Relaxed structures: Fm-3m Ag(111) on I41/amd BaCu2O2(100)

8 cells of Ag(111) on 1 of BaCu2O2(100), with [10-1] along [010]; the film is strained by +0.3% and −1.4% in the plane and +0.6% along its normal. The learned potential PET-MAD placed the film on the substrate, for up to three pairs of terminations. DFT then relaxed up to 6 Å on each side of the interface, with the rest of the substrate held and the rest of the film rigid, and the same atoms of each slab alone.

The interface (Ag40Ba14Cu28O28), relaxed in r2SCAN+rVV10:
110
Lattice="5.6927 0 0 0 10.027 0 0 0 43.2" pbc="T T F"
Cu 0.001 0.517 6.675
Ba 2.846 2.363 7.044
O 5.691 2.365 7.056
Ba 0.003 5.028 7.058
Cu 1.424 8.655 7.073
Cu 4.264 8.655 7.077
O 2.842 4.833 7.218
O 5.691 7.541 7.217
O 2.844 9.768 7.254
Cu 2.846 6.012 8.576
Cu 5.692 1.603 8.795
O 2.845 2.545 9.898
Cu 1.413 3.698 9.894
Cu 4.274 3.699 9.894
O 5.691 4.87 9.908
O 2.847 7.3 9.9
Ba 0 7.489 9.943
O 5.69 0.151 9.976
Ba 2.847 9.96 9.955
Cu 0 1.253 11.398
Cu 2.846 6.267 11.398
O 0 2.403 12.821
Ba 2.846 2.507 12.821
Ba 0 5.013 12.821
O 2.846 5.117 12.821
O 0 7.624 12.821
Cu 1.423 8.774 12.821
Cu 4.269 8.774 12.821
O 2.846 9.923 12.821
Cu 0 1.253 14.244
Cu 2.846 6.267 14.244
Ba 2.846 0 15.668
O 0 0.104 15.668
O 2.846 2.61 15.668
Cu 1.423 3.76 15.668
Cu 4.269 3.76 15.668
O 0 4.91 15.668
O 2.846 7.417 15.668
Ba 0 7.52 15.668
Cu 0 1.253 17.091
Cu 2.846 6.267 17.091
O 0 2.403 18.514
Ba 2.846 2.507 18.514
Ba 0 5.013 18.514
O 2.846 5.117 18.514
O 0 7.624 18.514
Cu 1.423 8.774 18.514
Cu 4.269 8.774 18.514
O 2.846 9.923 18.514
Cu 0 1.177 19.854
Cu 2.846 6.178 20.01
O 0 0.032 21.272
O 2.846 2.564 21.283
Cu 1.423 3.726 21.316
Cu 4.268 3.726 21.316
O 0 4.872 21.336
Ba 0 7.48 21.398
Ba 2.847 9.918 21.359
O 2.846 7.275 21.482
Cu 0 1.358 22.517
Cu 2.847 6.126 22.913
O 0 2.532 23.892
Ba 2.846 2.504 24.011
Ba 0 5.121 24.164
O 0.002 7.708 24.21
O 2.848 9.907 24.178
O 2.848 5.008 24.334
Cu 1.378 8.869 24.5
Cu 4.317 8.869 24.5
Cu 0 1.087 25.092
Ag 2.847 4.729 26.811
Ag 2.847 9.733 26.868
Ag 1.433 7.201 26.96
Ag 4.26 7.201 26.96
Ag 1.407 2.196 27.104
Ag 4.286 2.196 27.104
Ag 0.001 9.638 27.072
Ag 0.001 4.681 27.255
Ag 2.847 8.081 29.321
Ag 1.437 0.517 29.391
Ag 4.256 0.517 29.391
Ag 2.847 3.086 29.362
Ag 1.454 5.579 29.402
Ag 4.24 5.579 29.402
Ag 0 8.036 29.388
Ag 0 3.025 29.49
Ag 0 1.392 31.762
Ag 2.847 1.392 31.762
Ag 1.423 3.898 31.762
Ag 4.27 3.898 31.762
Ag 0 6.405 31.762
Ag 2.847 6.405 31.762
Ag 1.423 8.912 31.762
Ag 4.27 8.912 31.762
Ag 1.424 2.229 34.125
Ag 4.27 2.229 34.125
Ag 0.001 4.736 34.125
Ag 2.847 4.736 34.125
Ag 1.424 7.243 34.125
Ag 4.27 7.243 34.125
Ag 0.001 9.75 34.125
Ag 2.847 9.75 34.125
Ag 1.423 0.567 36.498
Ag 4.269 0.567 36.498
Ag 0 3.073 36.498
Ag 2.846 3.073 36.498
Ag 1.423 5.58 36.498
Ag 4.269 5.58 36.498
Ag 0 8.087 36.498
Ag 2.846 8.087 36.498

The strained slab of Fm-3m Ag(111) alone (Ag40), relaxed in r2SCAN+rVV10:
40
Lattice="5.6927 0 0 0 10.027 0 0 0 23.04" pbc="T T F"
Ag 1.421 2.208 6.785
Ag 4.267 2.208 6.784
Ag 2.844 4.716 6.785
Ag 5.691 4.714 6.786
Ag 1.42 7.222 6.785
Ag 4.267 7.222 6.785
Ag 2.844 9.728 6.785
Ag 5.69 9.729 6.785
Ag 1.419 0.557 9.161
Ag 4.266 0.557 9.162
Ag 2.842 3.064 9.16
Ag 5.689 3.063 9.163
Ag 1.419 5.57 9.161
Ag 4.267 5.57 9.161
Ag 2.843 8.077 9.162
Ag 5.689 8.076 9.161
Ag 2.842 1.415 11.52
Ag 5.688 1.415 11.52
Ag 1.418 3.921 11.52
Ag 4.265 3.921 11.52
Ag 2.842 6.428 11.52
Ag 5.688 6.428 11.52
Ag 1.418 8.935 11.52
Ag 4.265 8.935 11.52
Ag 1.419 2.252 13.882
Ag 4.265 2.252 13.882
Ag 2.842 4.759 13.882
Ag 5.688 4.759 13.882
Ag 1.419 7.266 13.882
Ag 4.265 7.266 13.882
Ag 2.842 9.773 13.882
Ag 5.688 9.773 13.882
Ag 1.418 0.59 16.256
Ag 4.264 0.59 16.256
Ag 2.841 3.096 16.256
Ag 5.688 3.096 16.256
Ag 1.418 5.603 16.256
Ag 4.264 5.603 16.256
Ag 2.841 8.11 16.256
Ag 5.688 8.11 16.256
